Relaxed crystal structures

Nb2Cr3Al (R-3m), relaxed in r2SCAN:
{"group": "R-3m", "cell": {"a": 4.816, "c": 12.647}, "sites": [["Nb", "6c", 0, 0, 0.3778], ["Cr", "9d", 0.5, 0, 0.5], ["Al", "3a", 0, 0, 0]]}

ScRu2B3 (Cmcm), relaxed in r2SCAN:
{"group": "Cmcm", "cell": {"a": 3.011, "b": 15.366, "c": 5.462}, "sites": [["Sc", "4c", 0, 0.3738, 0.25], ["Ru", "4a", 0, 0, 0], ["Ru", "4c", 0, 0.162, 0.25], ["B", "4c", 0, 0.5501, 0.25], ["B", "8f", 0, 0.2441, 0.593]]}

ScRu2B3 (Cmcm), relaxed in PBEsol:
{"group": "Cmcm", "cell": {"a": 3.001, "b": 15.226, "c": 5.443}, "sites": [["Sc", "4c", 0, 0.3726, 0.25], ["Ru", "4a", 0, 0, 0], ["Ru", "4c", 0, 0.1621, 0.25], ["B", "4c", 0, 0.5502, 0.25], ["B", "8f", 0, 0.2441, 0.5921]]}

Mg3Pd4Au (Pmmm), relaxed in r2SCAN:
{"group": "Pmmm", "cell": {"a": 3.601, "b": 4.181, "c": 8.385}, "sites": [["Mg", "1a", 0, 0, 0], ["Mg", "2r", 0, 0.5, 0.2615], ["Pd", "1f", 0.5, 0.5, 0], ["Pd", "1h", 0.5, 0.5, 0.5], ["Pd", "2s", 0.5, 0, 0.2434], ["Au", "1c", 0, 0, 0.5]]}

Sr4Ag3Zn (Pmm2), relaxed in r2SCAN:
{"group": "Pmm2", "cell": {"a": 4.499, "b": 4.697, "c": 11.979}, "sites": [["Sr", "1a", 0, 0, 0], ["Sr", "1b", 0, 0.5, 0.2825], ["Sr", "1c", 0.5, 0, 0.5011], ["Sr", "1d", 0.5, 0.5, 0.782], ["Ag", "1a", 0, 0, 0.7101], ["Ag", "1b", 0, 0.5, 0.5723], ["Ag", "1c", 0.5, 0, 0.201], ["Zn", "1d", 0.5, 0.5, 0.0801]]}

SrZn (Cmcm), relaxed in r2SCAN:
{"group": "Cmcm", "cell": {"a": 4.759, "b": 11.48, "c": 4.584}, "sites": [["Sr", "4c", 0, 0.1445, 0.25], ["Zn", "4c", 0, 0.4479, 0.25]]}

La2Ni3Rh (R-3m), relaxed in r2SCAN:
{"group": "R-3m", "cell": {"a": 5.138, "c": 13.242}, "sites": [["La", "6c", 0, 0, 0.3774], ["Ni", "9d", 0.5, 0, 0.5], ["Rh", "3a", 0, 0, 0]]}

Cs5K4Au (I4/mmm), relaxed in r2SCAN:
{"group": "I4/mmm", "cell": {"a": 15.541, "c": 7.219}, "sites": [["Cs", "2a", 0, 0, 0], ["Cs", "8h", 0.3365, 0.3365, 0], ["K", "8i", 0.3532, 0, 0], ["Au", "2b", 0, 0, 0.5]]}

Cs5K4Au (I4/m), relaxed in r2SCAN:
{"group": "I4/m", "cell": {"a": 10.393, "c": 17.529}, "sites": [["Au", "2a", 0, 0, 0], ["K", "8h", 0.2957, 0.1008, 0], ["Cs", "4e", 0, 0, 0.2031], ["Cs", "4d", 0, 0.5, 0.25], ["Cs", "2b", 0, 0, 0.5]]}

Pr2Ni3Rh (R-3m), relaxed in r2SCAN:
{"group": "R-3m", "cell": {"a": 5.158, "c": 13.114}, "sites": [["Pr", "6c", 0, 0, 0.3766], ["Ni", "9d", 0.5, 0, 0.5], ["Rh", "3a", 0, 0, 0]]}

Mg3Pd4Au (Cmmm), relaxed in r2SCAN:
{"group": "Cmmm", "cell": {"a": 8.39, "b": 7.124, "c": 4.2}, "sites": [["Mg", "2a", 0, 0, 0], ["Mg", "4h", 0.2705, 0, 0.5], ["Au", "2b", 0.5, 0, 0], ["Pd", "4e", 0.25, 0.25, 0], ["Pd", "4j", 0, 0.2256, 0.5]]}
